Relaxed structures from a DFT study of these cases:
- trimethylaluminium adsorbed on a full inhibitor layer of acetic acid (bound by AcOH → C2H3O2* + ½ H2; 6.7 per nm²) on bare Cu(111)
- the reaction [C2H3O2]* + AlMe3 → Me* + [C2H3O2]AlMe2* (AlMe3 = trimethylaluminium) at a full inhibitor layer of acetic acid (bound by AcOH → C2H3O2* + ½ H2; 6.7 per nm²) on bare Cu(111)
- the reaction AlMe3 → AlMe2* + Me* (AlMe3 = trimethylaluminium) at a full inhibitor layer of acetic acid (bound by AcOH → C2H3O2* + ½ H2; 6.7 per nm²) on bare Cu(111)
- trimethylaluminium adsorbed on a full inhibitor layer of acetic acid (bound by AcOH → C2H3O2* + ½ H2; 6.7 per nm²), less one molecule per cell, on bare Cu(111)
- the reaction AlMe3 → AlMe2* + Me* (AlMe3 = trimethylaluminium) at a full inhibitor layer of acetic acid (bound by AcOH → C2H3O2* + ½ H2; 6.7 per nm²), less one molecule per cell, on bare Cu(111)
- the reaction [C2H3O2]* + AlMe3 → Me* + [C2H3O2]AlMe2* (AlMe3 = trimethylaluminium) at a full inhibitor layer of acetic acid (bound by AcOH → C2H3O2* + ½ H2; 6.7 per nm²), less one molecule per cell, on bare Cu(111)
- the reaction AlMe3 → C3H8Al* + H* (by C-H scission; AlMe3 = trimethylaluminium) at a full inhibitor layer of acetic acid (bound by AcOH → C2H3O2* + ½ H2; 6.7 per nm²), less one molecule per cell, on bare Cu(111)

They can include metastable forms and reference structures, such as a clean host or a free molecule. Learned potentials proposed many of the starting structures, and made any amorphous part.

A slab (AlC21Cu108H36O18), relaxed in r2SCAN+rVV10 with the first 54 atoms held:
184
Lattice="13.0813 0 0 -6.5407 11.3288 0 0 0 27.5" pbc="T T F"
Cu 2.907 0 6
Cu 7.267 0 6
Cu 11.628 0 6
Cu 0.727 1.259 6
Cu 5.087 1.259 6
Cu 9.448 1.259 6
Cu -1.454 2.518 6
Cu 2.907 2.518 6
Cu 7.267 2.518 6
Cu 0.727 3.776 6
Cu 5.087 3.776 6
Cu 9.448 3.776 6
Cu -1.454 5.035 6
Cu 2.907 5.035 6
Cu 7.267 5.035 6
Cu -3.634 6.294 6
Cu 0.727 6.294 6
Cu 5.087 6.294 6
Cu -1.454 7.553 6
Cu 2.907 7.553 6
Cu 7.267 7.553 6
Cu -3.634 8.811 6
Cu 0.727 8.811 6
Cu 5.087 8.811 6
Cu -5.814 10.07 6
Cu -1.453 10.07 6
Cu 2.907 10.07 6
Cu 1.454 0 8.055
Cu 5.814 0 8.055
Cu 10.174 0 8.055
Cu -0.727 1.259 8.055
Cu 3.634 1.259 8.055
Cu 7.994 1.259 8.055
Cu 1.454 2.518 8.055
Cu 5.814 2.518 8.055
Cu 10.174 2.518 8.055
Cu -0.727 3.776 8.055
Cu 3.634 3.776 8.055
Cu 7.994 3.776 8.055
Cu -2.907 5.035 8.055
Cu 1.454 5.035 8.055
Cu 5.814 5.035 8.055
Cu -0.727 6.294 8.055
Cu 3.634 6.294 8.055
Cu 7.994 6.294 8.055
Cu -2.907 7.553 8.055
Cu 1.454 7.553 8.055
Cu 5.814 7.553 8.055
Cu -5.087 8.811 8.055
Cu -0.727 8.811 8.055
Cu 3.634 8.811 8.055
Cu -2.907 10.07 8.055
Cu 1.454 10.07 8.055
Cu 5.814 10.07 8.055
Cu 2.169 11.297 10.042
Cu 4.365 0.01 10.083
Cu 10.898 1.228 10.07
Cu 6.538 1.256 10.117
Cu 0.008 2.498 10.079
Cu 8.714 2.482 10.07
Cu 2.165 3.749 10.114
Cu 6.519 3.773 10.129
Cu 10.882 3.766 10.094
Cu -0.011 5.024 10.121
Cu 4.353 5.013 10.084
Cu 8.698 5.004 10.087
Cu -2.174 6.286 10.085
Cu 2.155 6.3 10.123
Cu 6.536 6.292 10.105
Cu 8.714 7.515 10.077
Cu 4.323 7.565 10.132
Cu -2.189 8.786 10.095
Cu 2.164 8.797 10.123
Cu 6.524 8.804 10.13
Cu 4.363 10.048 10.141
Cu -4.354 10.059 10.101
Cu -0.009 10.056 10.106
Cu 6.547 11.307 10.102
Cu 2.197 1.25 10.16
Cu 4.359 2.511 10.152
Cu -0.011 7.524 10.153
Cu 11.589 2.491 12.038
Cu 9.458 1.172 12.074
Cu 0.782 1.251 12.123
Cu 7.271 2.532 12.113
Cu 0.69 3.74 12.123
Cu 9.423 3.671 12.101
Cu -1.498 4.991 12.12
Cu 2.906 5.047 12.058
Cu 7.245 5.092 12.148
Cu 9.454 6.204 12.064
Cu 5.059 6.309 12.072
Cu 7.261 7.542 12.127
Cu -3.649 8.726 12.071
Cu 0.676 8.813 12.141
Cu -5.775 10.081 12.128
Cu -1.48 10.05 12.065
Cu 2.894 10.076 12.124
Cu 0.777 11.317 12.113
Cu 5.099 11.304 12.128
Cu 5.155 1.265 12.161
Cu 2.917 2.533 12.214
Cu 5.075 3.824 12.198
Cu 0.706 6.231 12.215
Cu -1.477 7.546 12.174
Cu 2.87 7.555 12.218
Cu 5.089 8.786 12.237
Cu -3.583 11.324 12.155
O -0.512 0.99 13.718
C 8.807 0.039 13.759
O 8.333 3.054 13.85
O -2.56 5.422 13.866
O 8.352 7.949 13.871
O -2.588 10.57 13.881
O 0.273 3.707 14.059
O 7.507 5.107 14.144
O 0.612 8.876 14.094
O -5.467 10.04 14.107
H 7.793 0.05 14.184
O 5.438 0.89 14.15
H 9.315 0.925 14.163
O 3.053 2.685 14.192
O 4.986 3.821 14.182
O 0.625 5.908 14.203
O -1.841 7.52 14.169
O 2.575 7.806 14.17
O 4.992 9.156 14.208
H 2.791 10.505 14.193
C 7.9 4.01 14.591
C -2.286 6.44 14.602
C -5.036 8.968 14.582
C -1.748 11.234 14.584
C 0.455 4.771 14.713
C 1.542 8.286 14.712
C 4.043 3.221 14.764
H 4.435 6.538 14.866
H 6.163 6.839 14.899
C 12.553 0.887 14.982
H 1.299 1.942 15.236
C 4.922 8.548 15.294
C 5.221 7.083 15.394
O 11.49 0.516 15.563
H 1.283 0.291 15.831
C 0.697 1.209 15.765
H -1.354 9.689 15.96
C -1.532 10.765 15.992
C 7.893 3.737 16.063
C -2.565 6.27 16.066
C -4.848 8.842 16.064
H 7.372 2.794 16.237
C 0.507 4.648 16.214
H 9.433 6.243 16.192
C 1.412 8.197 16.205
C 4.117 3.143 16.268
H -3.777 8.876 16.268
H 8.921 3.596 16.403
H -2.175 5.313 16.408
H 5.251 6.76 16.434
H 0.392 7.9 16.448
H 7.857 7.879 16.407
O 4.614 9.148 16.391
H 5.017 2.592 16.541
H 1.501 4.285 16.484
H -0.69 11.277 16.453
H 8.508 0.082 16.562
H -0.215 3.91 16.558
H 7.417 4.545 16.615
H 2.133 7.496 16.62
H 1.589 9.183 16.637
H -5.35 9.643 16.6
H -2.439 10.948 16.574
H 3.245 2.642 16.684
H 4.212 4.148 16.682
H 0.344 5.608 16.697
H -2.147 7.085 16.653
H 0.437 1.533 16.77
Al 4.473 10.849 17.015
C 9.174 0.069 17.43
H 9.195 1.092 17.823
H 2.163 10.784 18.205
H 6.788 10.733 18.266
C 5.757 11.016 18.496
H 12.332 0.712 18.883
H 5.442 10.384 19.334

A slab (C18Cu108H27O18), relaxed in r2SCAN+rVV10 with the first 54 atoms held:
171
Lattice="13.0813 0 0 -6.5407 11.3288 0 0 0 25" pbc="T T F"
Cu 2.907 0 6
Cu 7.267 0 6
Cu 11.628 0 6
Cu 0.727 1.259 6
Cu 5.087 1.259 6
Cu 9.448 1.259 6
Cu -1.454 2.518 6
Cu 2.907 2.518 6
Cu 7.267 2.518 6
Cu 0.727 3.776 6
Cu 5.087 3.776 6
Cu 9.448 3.776 6
Cu -1.454 5.035 6
Cu 2.907 5.035 6
Cu 7.267 5.035 6
Cu -3.634 6.294 6
Cu 0.727 6.294 6
Cu 5.087 6.294 6
Cu -1.454 7.553 6
Cu 2.907 7.553 6
Cu 7.267 7.553 6
Cu -3.634 8.811 6
Cu 0.727 8.811 6
Cu 5.087 8.811 6
Cu -5.814 10.07 6
Cu -1.453 10.07 6
Cu 2.907 10.07 6
Cu 1.454 0 8.056
Cu 5.814 0 8.056
Cu 10.174 0 8.056
Cu -0.727 1.259 8.056
Cu 3.634 1.259 8.056
Cu 7.994 1.259 8.056
Cu 1.454 2.518 8.056
Cu 5.814 2.518 8.056
Cu 10.174 2.518 8.056
Cu -0.727 3.776 8.056
Cu 3.634 3.776 8.056
Cu 7.994 3.776 8.056
Cu -2.907 5.035 8.056
Cu 1.454 5.035 8.056
Cu 5.814 5.035 8.056
Cu -0.727 6.294 8.056
Cu 3.634 6.294 8.056
Cu 7.994 6.294 8.056
Cu -2.907 7.553 8.056
Cu 1.454 7.553 8.056
Cu 5.814 7.553 8.056
Cu -5.087 8.811 8.056
Cu -0.727 8.811 8.056
Cu 3.634 8.811 8.056
Cu -2.907 10.07 8.056
Cu 1.454 10.07 8.056
Cu 5.814 10.07 8.056
Cu 4.357 0.008 10.08
Cu 10.909 1.238 10.086
Cu 6.53 1.265 10.09
Cu 0.003 2.512 10.105
Cu 4.355 2.507 10.148
Cu 8.709 2.497 10.058
Cu 2.172 3.739 10.114
Cu 6.513 3.777 10.141
Cu 10.886 3.758 10.118
Cu -0.008 5.022 10.13
Cu 4.354 5.006 10.086
Cu 8.696 5.007 10.094
Cu -2.171 6.287 10.082
Cu 2.155 6.296 10.132
Cu 6.543 6.287 10.121
Cu 4.326 7.549 10.113
Cu 8.713 7.514 10.084
Cu -2.198 8.783 10.092
Cu 2.172 8.789 10.131
Cu 6.534 8.798 10.111
Cu -0.019 10.037 10.089
Cu -4.364 10.061 10.104
Cu 4.364 10.059 10.108
Cu 2.176 11.29 10.077
Cu 6.53 11.314 10.12
Cu 2.181 1.243 10.161
Cu -0.008 7.531 10.16
Cu 9.417 1.211 12.046
Cu 5.148 1.251 12.139
Cu 7.264 2.499 12.109
Cu 11.575 2.526 12.117
Cu 9.413 3.691 12.106
Cu 0.735 3.767 12.138
Cu -1.482 5.009 12.124
Cu 2.916 5.029 12.065
Cu 9.45 6.222 12.064
Cu 5.068 6.292 12.079
Cu -3.66 8.736 12.075
Cu 5.109 8.737 12.131
Cu -1.486 10.041 12.053
Cu -5.808 10.086 12.128
Cu 2.881 10.082 12.143
Cu 0.735 11.314 12.06
Cu 0.773 1.243 12.152
Cu 2.922 2.49 12.214
Cu 5.064 3.805 12.211
Cu 7.237 5.076 12.184
Cu 0.698 6.263 12.217
Cu 2.89 7.517 12.233
Cu 7.263 7.538 12.162
Cu -1.47 7.577 12.169
Cu 0.712 8.843 12.16
Cu -3.593 11.304 12.161
Cu 5.047 11.327 12.164
O -0.69 1.403 13.582
O 4.402 9.926 13.585
O 8.313 2.967 13.786
O -2.651 5.543 13.786
O 8.317 8.013 13.896
O -2.553 10.568 13.884
O 5.586 0.792 14.075
O 0.778 3.806 14.089
O 0.843 8.995 14.102
O -5.602 10.073 14.109
O 3.138 2.358 14.18
O 4.891 3.76 14.178
O 7.492 5.009 14.178
O 0.498 6.019 14.192
O -1.835 7.589 14.169
O 2.683 7.712 14.201
C -1.637 11.175 14.543
C 7.933 3.913 14.579
C -2.294 6.502 14.57
C -5.031 9.061 14.58
C 0.645 4.886 14.724
C 1.715 8.326 14.729
C -0.935 1.854 14.819
C 4.039 3.027 14.754
C 4.276 9.99 14.911
O 11.283 2.68 15.035
H 5.493 8.194 15.04
O 3.605 10.842 15.452
H 0.018 0.189 15.735
H 0.977 1.652 15.672
C 5.021 8.933 15.686
C -0.03 1.269 15.859
H -1.28 9.611 15.905
C -1.371 10.697 15.937
C 8.069 3.612 16.035
C -2.49 6.234 16.029
H -3.539 8.866 16.05
C -4.613 9.046 16.018
H 7.503 2.703 16.249
H 9.117 3.383 16.237
C 0.685 4.79 16.225
H -3.564 6.263 16.226
C 1.587 8.311 16.227
C 4.139 2.934 16.254
H -2.146 5.226 16.257
H 4.317 8.432 16.346
H 5.767 9.423 16.313
H -0.459 11.141 16.328
H 5.009 2.319 16.495
H 1.69 4.486 16.525
H 0.54 8.179 16.494
H 7.975 8.22 16.532
H -4.848 9.99 16.506
H -0.007 4.014 16.552
H 7.713 4.437 16.647
H -1.983 6.974 16.644
H 1.921 9.279 16.61
H -2.219 10.955 16.575
H 3.249 2.476 16.683
H 4.311 3.922 16.679
H 0.441 5.74 16.691
H 2.191 7.518 16.662
H -0.372 1.536 16.857

A slab (AlC21Cu108H36O18), relaxed in r2SCAN+rVV10 with the first 54 atoms held:
184
Lattice="13.0813 0 0 -6.5407 11.3288 0 0 0 27.5" pbc="T T F"
Cu 2.907 0 6
Cu 7.267 0 6
Cu 11.628 0 6
Cu 0.727 1.259 6
Cu 5.087 1.259 6
Cu 9.448 1.259 6
Cu -1.454 2.518 6
Cu 2.907 2.518 6
Cu 7.267 2.518 6
Cu 0.727 3.776 6
Cu 5.087 3.776 6
Cu 9.448 3.776 6
Cu -1.454 5.035 6
Cu 2.907 5.035 6
Cu 7.267 5.035 6
Cu -3.634 6.294 6
Cu 0.727 6.294 6
Cu 5.087 6.294 6
Cu -1.454 7.553 6
Cu 2.907 7.553 6
Cu 7.267 7.553 6
Cu -3.634 8.811 6
Cu 0.727 8.811 6
Cu 5.087 8.811 6
Cu -5.814 10.07 6
Cu -1.453 10.07 6
Cu 2.907 10.07 6
Cu 1.454 0 8.055
Cu 5.814 0 8.055
Cu 10.174 0 8.055
Cu -0.727 1.259 8.055
Cu 3.634 1.259 8.055
Cu 7.994 1.259 8.055
Cu 1.454 2.518 8.055
Cu 5.814 2.518 8.055
Cu 10.174 2.518 8.055
Cu -0.727 3.776 8.055
Cu 3.634 3.776 8.055
Cu 7.994 3.776 8.055
Cu -2.907 5.035 8.055
Cu 1.454 5.035 8.055
Cu 5.814 5.035 8.055
Cu -0.727 6.294 8.055
Cu 3.634 6.294 8.055
Cu 7.994 6.294 8.055
Cu -2.907 7.553 8.055
Cu 1.454 7.553 8.055
Cu 5.814 7.553 8.055
Cu -5.087 8.811 8.055
Cu -0.727 8.811 8.055
Cu 3.634 8.811 8.055
Cu -2.907 10.07 8.055
Cu 1.454 10.07 8.055
Cu 5.814 10.07 8.055
Cu -0.015 7.545 10.044
Cu 6.511 1.247 10.085
Cu 10.909 1.23 10.089
Cu 0.005 2.483 10.106
Cu 4.336 2.495 10.144
Cu 8.729 2.486 10.098
Cu 2.177 3.742 10.089
Cu 6.541 3.731 10.092
Cu 10.889 3.755 10.136
Cu -0.012 5.01 10.098
Cu 4.348 5.018 10.109
Cu 8.689 4.994 10.087
Cu -2.191 6.268 10.079
Cu 2.165 6.289 10.097
Cu 6.515 6.27 10.127
Cu 8.696 7.554 10.084
Cu -2.208 8.806 10.129
Cu 2.192 8.799 10.083
Cu 6.527 8.78 10.148
Cu -0.034 10.053 10.053
Cu 4.358 10.057 10.14
Cu -2.214 11.313 10.134
Cu 2.183 11.312 10.084
Cu 2.162 1.241 10.173
Cu 4.345 7.533 10.151
Cu -4.384 10.043 10.169
Cu 6.543 11.295 10.181
Cu 9.427 6.245 12.014
Cu 0.711 8.817 12.012
Cu 0.726 11.283 12.02
Cu 9.5 1.224 12.132
Cu 7.318 2.407 12.11
Cu 11.631 2.477 12.146
Cu 5.097 3.746 12.1
Cu 0.72 3.78 12.128
Cu 2.866 5.038 12.067
Cu 7.24 4.961 12.118
Cu 0.685 6.319 12.058
Cu -1.464 7.531 12.069
Cu -1.431 10.051 12.148
Cu 2.856 10.056 12.149
Cu 11.625 0.002 12.237
Cu 5.096 1.233 12.157
Cu 2.938 2.511 12.215
Cu 9.421 3.782 12.162
Cu -1.499 5.008 12.165
Cu 5.018 6.294 12.189
Cu 2.845 7.547 12.17
Cu 7.275 7.478 12.155
Cu -3.608 8.755 12.193
Cu 5.048 8.815 12.154
Cu 7.24 10.007 12.232
Cu -3.665 11.292 12.186
Cu 0.735 1.245 12.286
H -0.014 2.655 13.021
O -0.326 7.209 13.742
C 10.957 1.132 13.785
O 6.143 4.18 13.805
O 1.787 4.728 13.837
O 8.007 6.731 13.946
O 7.923 1.96 13.979
H 10.783 2.211 13.99
O -0.884 10.215 14.037
O 5.321 1.108 14.092
O -1.419 5.307 14.146
O 2.476 7.7 14.1
O -3.331 8.134 14.095
O 5.03 8.89 14.111
O 2.354 9.944 14.063
H 10.076 0.602 14.18
O 3.003 2.89 14.215
O 9.124 3.84 14.151
O 4.982 6.044 14.205
O 7.183 9.472 14.174
O -3.695 11.241 14.154
O 0.851 0.814 14.502
C -0.773 6.304 14.535
C 5.578 0.004 14.632
C 8.522 2.851 14.65
C 2.451 3.944 14.606
C 5.624 5.048 14.593
C -4.095 7.258 14.574
C 2.357 8.822 14.657
C 6.139 8.989 14.698
C 1.955 0.295 14.922
Al 12.283 1.135 15.315
H -0.174 3.674 15.453
H -3.277 5.785 15.816
H 6.506 7.361 15.927
C 2.569 4.369 16.039
C -0.461 6.496 15.985
C -3.805 6.733 15.951
C 5.868 0 16.108
C 8.571 2.652 16.139
C -0.617 2.927 16.11
C 5.847 4.796 16.055
H 2.955 5.39 16.055
H 0.624 6.483 16.086
C 6.247 8.408 16.078
C 2.145 8.849 16.145
H 6.917 4.892 16.249
H 0.413 11.311 16.226
H 9.232 1.805 16.342
H 5.571 3.765 16.281
H -0.805 7.485 16.289
H 1.069 8.864 16.324
H 4.503 10.419 16.336
C 2.207 0.201 16.395
H -1.601 3.319 16.394
H 7.583 2.391 16.513
H 1.578 4.374 16.49
H 8.36 6.532 16.499
H -3.179 7.427 16.506
H 5.475 0.897 16.581
H 8.961 3.531 16.648
H 3.22 3.699 16.594
H -0.905 5.716 16.596
H 2.565 7.96 16.611
H 5.295 8.449 16.598
H 2.572 9.75 16.579
H -1.081 10.434 16.575
H -3.825 10.592 16.611
H 2.884 1.02 16.654
H 5.291 5.491 16.677
H 7.03 8.892 16.656
C 5.092 11.246 16.729
H 1.297 0.294 16.983
H -0.023 2.872 17.031
H 10.949 0.543 17.318
H 5.805 10.834 17.448

A slab (AlC21Cu108H36O18), relaxed in r2SCAN+rVV10 with the first 54 atoms held:
184
Lattice="13.0813 0 0 -6.5407 11.3288 0 0 0 27.5" pbc="T T F"
Cu 2.907 0 6
Cu 7.267 0 6
Cu 11.628 0 6
Cu 0.727 1.259 6
Cu 5.087 1.259 6
Cu 9.448 1.259 6
Cu -1.454 2.518 6
Cu 2.907 2.518 6
Cu 7.267 2.518 6
Cu 0.727 3.776 6
Cu 5.087 3.776 6
Cu 9.448 3.776 6
Cu -1.454 5.035 6
Cu 2.907 5.035 6
Cu 7.267 5.035 6
Cu -3.634 6.294 6
Cu 0.727 6.294 6
Cu 5.087 6.294 6
Cu -1.454 7.553 6
Cu 2.907 7.553 6
Cu 7.267 7.553 6
Cu -3.634 8.811 6
Cu 0.727 8.811 6
Cu 5.087 8.811 6
Cu -5.814 10.07 6
Cu -1.453 10.07 6
Cu 2.907 10.07 6
Cu 1.454 0 8.055
Cu 5.814 0 8.055
Cu 10.174 0 8.055
Cu -0.727 1.259 8.055
Cu 3.634 1.259 8.055
Cu 7.994 1.259 8.055
Cu 1.454 2.518 8.055
Cu 5.814 2.518 8.055
Cu 10.174 2.518 8.055
Cu -0.727 3.776 8.055
Cu 3.634 3.776 8.055
Cu 7.994 3.776 8.055
Cu -2.907 5.035 8.055
Cu 1.454 5.035 8.055
Cu 5.814 5.035 8.055
Cu -0.727 6.294 8.055
Cu 3.634 6.294 8.055
Cu 7.994 6.294 8.055
Cu -2.907 7.553 8.055
Cu 1.454 7.553 8.055
Cu 5.814 7.553 8.055
Cu -5.087 8.811 8.055
Cu -0.727 8.811 8.055
Cu 3.634 8.811 8.055
Cu -2.907 10.07 8.055
Cu 1.454 10.07 8.055
Cu 5.814 10.07 8.055
Cu -0.007 7.549 10.044
Cu 6.52 1.257 10.089
Cu 10.913 1.263 10.079
Cu 0 2.484 10.131
Cu 4.347 2.502 10.14
Cu 8.731 2.495 10.11
Cu 2.161 3.743 10.098
Cu 6.545 3.735 10.095
Cu -0.014 5.021 10.1
Cu 4.352 5.02 10.105
Cu 8.7 4.997 10.097
Cu -2.182 6.261 10.079
Cu 2.165 6.293 10.091
Cu 6.523 6.278 10.13
Cu 4.346 7.529 10.146
Cu 8.701 7.558 10.087
Cu -2.211 8.823 10.111
Cu 2.183 8.802 10.091
Cu 4.35 10.033 10.1
Cu -0.033 10.056 10.064
Cu -2.21 11.323 10.14
Cu 2.194 11.315 10.084
Cu 6.558 11.294 10.128
Cu 2.173 1.255 10.16
Cu 10.895 3.758 10.166
Cu 6.534 8.786 10.158
Cu -4.377 10.054 10.176
Cu 9.444 6.253 12.017
Cu -1.475 7.546 12.017
Cu 0.705 8.83 12.044
Cu 0.731 11.289 12.02
Cu 5.076 11.302 12.048
Cu 9.511 1.22 12.126
Cu 7.333 2.405 12.139
Cu 5.113 3.751 12.105
Cu 2.866 5.048 12.052
Cu 7.258 4.976 12.116
Cu 0.686 6.327 12.064
Cu 0.747 1.233 12.197
Cu 5.101 1.245 12.16
Cu 2.934 2.542 12.205
Cu 0.713 3.763 12.152
Cu 9.425 3.781 12.184
Cu 5.017 6.291 12.189
Cu 2.848 7.55 12.167
Cu 7.284 7.473 12.169
Cu -3.622 8.773 12.188
Cu 5.063 8.798 12.153
Cu 7.248 10.019 12.242
Cu -1.441 10.066 12.16
Cu 2.857 10.054 12.153
Cu -3.654 11.316 12.197
Cu 11.626 2.443 12.298
Cu -1.499 5.021 12.262
H -0.703 3.708 13.033
C 11.038 1.062 13.729
O -0.247 7.358 13.668
O 6.214 4.233 13.79
O 1.753 4.754 13.817
H 11.352 0.002 13.914
O 7.94 1.99 14.024
O 7.849 6.925 14.042
O 5.335 1.13 14.095
O 2.534 7.691 14.11
O -3.42 8.248 14.1
O 5.072 8.864 14.108
O 2.394 9.933 14.081
O -0.986 10.222 14.075
O 2.747 0.145 14.159
H 10.024 1.045 14.155
O 3.112 3.028 14.21
O 9.206 3.832 14.165
O -1.672 5.739 14.214
O 4.966 6.035 14.205
O 7.117 9.748 14.232
O 0.801 1.202 14.366
C -0.877 6.641 14.536
C 2.495 4.049 14.591
C 5.666 5.079 14.587
C -4.223 7.433 14.627
C 5.548 0.023 14.65
C 8.582 2.866 14.678
C 2.454 8.813 14.672
C 6.126 9.153 14.735
C 1.891 0.693 14.859
Al -0.82 1.66 15.229
H -0.131 4.194 15.377
H -3.426 6.011 15.939
C -0.693 3.472 15.964
C 2.621 4.533 16.004
C 5.926 4.841 16.044
H 3.026 5.546 15.96
C -3.942 6.971 16.029
C -0.577 6.952 15.966
C 5.878 0.029 16.118
H -1.702 3.884 16.063
H 0.496 6.823 16.111
H 6.217 7.601 16.126
H -0.813 8.004 16.142
C 8.652 2.676 16.169
H 6.996 4.958 16.214
C 6.193 8.69 16.163
C 2.39 8.847 16.175
H 0.418 11.222 16.209
C 2.136 0.783 16.334
H 5.669 3.807 16.28
H 9.333 1.844 16.372
H 3.18 1.055 16.482
H 1.631 4.587 16.454
H -3.298 7.678 16.546
H 1.352 9.002 16.476
H 4.52 11.029 16.465
H 5.604 0.978 16.575
H 7.674 2.397 16.558
H 3.265 3.884 16.59
H -1.125 6.303 16.641
H 8.218 6.818 16.584
H 2.75 7.913 16.602
H 2.968 9.689 16.554
H -1.158 10.529 16.625
C 11.796 0.458 16.746
H 9.032 3.565 16.668
H 5.367 5.529 16.673
H 5.295 8.984 16.701
H 7.077 9.067 16.671
H 1.482 1.502 16.823
H -4.567 11.125 16.771
H -0.264 3.422 16.974
H 6.083 11.266 17.232
H 11.332 1.081 17.521

A slab (C18Cu108H27O18), relaxed in r2SCAN+rVV10 with the first 54 atoms held:
171
Lattice="13.0813 0 0 -6.5407 11.3288 0 0 0 25" pbc="T T F"
Cu 2.907 0 6
Cu 7.267 0 6
Cu 11.628 0 6
Cu 0.727 1.259 6
Cu 5.087 1.259 6
Cu 9.448 1.259 6
Cu -1.454 2.518 6
Cu 2.907 2.518 6
Cu 7.267 2.518 6
Cu 0.727 3.776 6
Cu 5.087 3.776 6
Cu 9.448 3.776 6
Cu -1.454 5.035 6
Cu 2.907 5.035 6
Cu 7.267 5.035 6
Cu -3.634 6.294 6
Cu 0.727 6.294 6
Cu 5.087 6.294 6
Cu -1.454 7.553 6
Cu 2.907 7.553 6
Cu 7.267 7.553 6
Cu -3.634 8.811 6
Cu 0.727 8.811 6
Cu 5.087 8.811 6
Cu -5.814 10.07 6
Cu -1.453 10.07 6
Cu 2.907 10.07 6
Cu 1.454 0 8.056
Cu 5.814 0 8.056
Cu 10.174 0 8.056
Cu -0.727 1.259 8.056
Cu 3.634 1.259 8.056
Cu 7.994 1.259 8.056
Cu 1.454 2.518 8.056
Cu 5.814 2.518 8.056
Cu 10.174 2.518 8.056
Cu -0.727 3.776 8.056
Cu 3.634 3.776 8.056
Cu 7.994 3.776 8.056
Cu -2.907 5.035 8.056
Cu 1.454 5.035 8.056
Cu 5.814 5.035 8.056
Cu -0.727 6.294 8.056
Cu 3.634 6.294 8.056
Cu 7.994 6.294 8.056
Cu -2.907 7.553 8.056
Cu 1.454 7.553 8.056
Cu 5.814 7.553 8.056
Cu -5.087 8.811 8.056
Cu -0.727 8.811 8.056
Cu 3.634 8.811 8.056
Cu -2.907 10.07 8.056
Cu 1.454 10.07 8.056
Cu 5.814 10.07 8.056
Cu 6.519 1.247 10.076
Cu 10.886 1.235 10.084
Cu 0.016 2.493 10.115
Cu 4.349 2.49 10.135
Cu 8.729 2.505 10.088
Cu 2.177 3.738 10.087
Cu 6.541 3.744 10.08
Cu 10.887 3.778 10.118
Cu -0.012 5.009 10.111
Cu 4.348 5.022 10.103
Cu 8.694 5.003 10.098
Cu -2.177 6.275 10.084
Cu 2.16 6.293 10.096
Cu 6.518 6.284 10.129
Cu -0.013 7.543 10.057
Cu 8.693 7.555 10.09
Cu -2.208 8.804 10.138
Cu 2.189 8.799 10.084
Cu 4.348 10.035 10.116
Cu -0.036 10.058 10.06
Cu -6.518 11.302 10.131
Cu -2.212 11.313 10.143
Cu 2.184 11.307 10.089
Cu 2.176 1.245 10.161
Cu 4.351 7.535 10.157
Cu 6.532 8.792 10.163
Cu -4.377 10.049 10.184
Cu 9.45 6.25 12.017
Cu 0.714 8.829 12.018
Cu 0.715 11.287 12.027
Cu 11.602 0.002 12.077
Cu 9.48 1.243 12.131
Cu 7.307 2.438 12.081
Cu 11.621 2.483 12.073
Cu 0.711 3.75 12.129
Cu 5.116 3.749 12.09
Cu 2.865 5.039 12.054
Cu 7.271 4.979 12.116
Cu 0.681 6.324 12.088
Cu -1.461 7.527 12.09
Cu 5.123 1.239 12.168
Cu 0.689 1.261 12.214
Cu 2.957 2.525 12.194
Cu 9.457 3.775 12.177
Cu -1.478 4.978 12.193
Cu 5.012 6.279 12.193
Cu 2.84 7.544 12.164
Cu 7.265 7.475 12.177
Cu -3.632 8.752 12.203
Cu 5.052 8.809 12.179
Cu -1.441 10.044 12.163
Cu 7.229 10.038 12.24
Cu 2.874 10.076 12.164
Cu -3.649 11.31 12.198
O 8.406 1.656 13.849
O 6.292 4.193 13.791
O 1.601 4.603 13.806
O -0.37 7.163 13.789
O 2.769 0.149 14.132
O 5.477 1.113 14.102
O 7.676 7.014 14.096
O 2.492 7.667 14.103
O -3.465 8.147 14.103
O 5.05 8.902 14.133
O 2.353 9.913 14.07
O -1.037 10.193 14.08
O 0.86 1.334 14.174
O 3.192 3.078 14.174
O 9.271 3.692 14.18
O -1.39 5.216 14.196
O 4.938 5.929 14.187
O 7.078 9.839 14.218
C 8.795 2.616 14.603
C 2.406 3.964 14.574
C 5.668 4.998 14.579
C -0.821 6.258 14.58
C 1.831 0.742 14.727
C 8.729 7.441 14.655
C 2.394 8.792 14.659
C -1.023 11.314 14.664
C 6.064 9.32 14.751
C 2.378 4.356 16.02
C 5.855 4.738 16.042
H 9.443 6.032 16.045
C -0.623 6.516 16.042
C 8.674 2.381 16.08
H 2.637 5.415 16.081
C 8.963 7.015 16.08
C 1.905 0.763 16.23
H 0.449 6.545 16.237
C 2.271 8.822 16.159
C -0.904 11.283 16.164
H 9.27 1.503 16.34
H 7.635 2.152 16.317
H 5.524 3.719 16.254
H 6.921 4.789 16.266
H -1.025 7.501 16.28
C 6.029 9.196 16.253
H 1.363 4.233 16.4
H 1.207 8.827 16.411
H 0.139 11.078 16.417
H 2.786 1.338 16.521
H 5.614 8.225 16.52
H 5.347 0.91 16.596
H 9.016 3.244 16.646
H 3.073 3.762 16.606
H 5.304 5.454 16.646
H -1.097 5.747 16.647
H 8.019 6.917 16.61
H -3.458 7.713 16.59
H 2.734 7.943 16.603
H 2.719 9.733 16.554
H -1.519 10.478 16.565
H -4.497 11.073 16.592
H 1.01 1.202 16.665
H 7.02 9.325 16.682
H 5.368 9.967 16.656
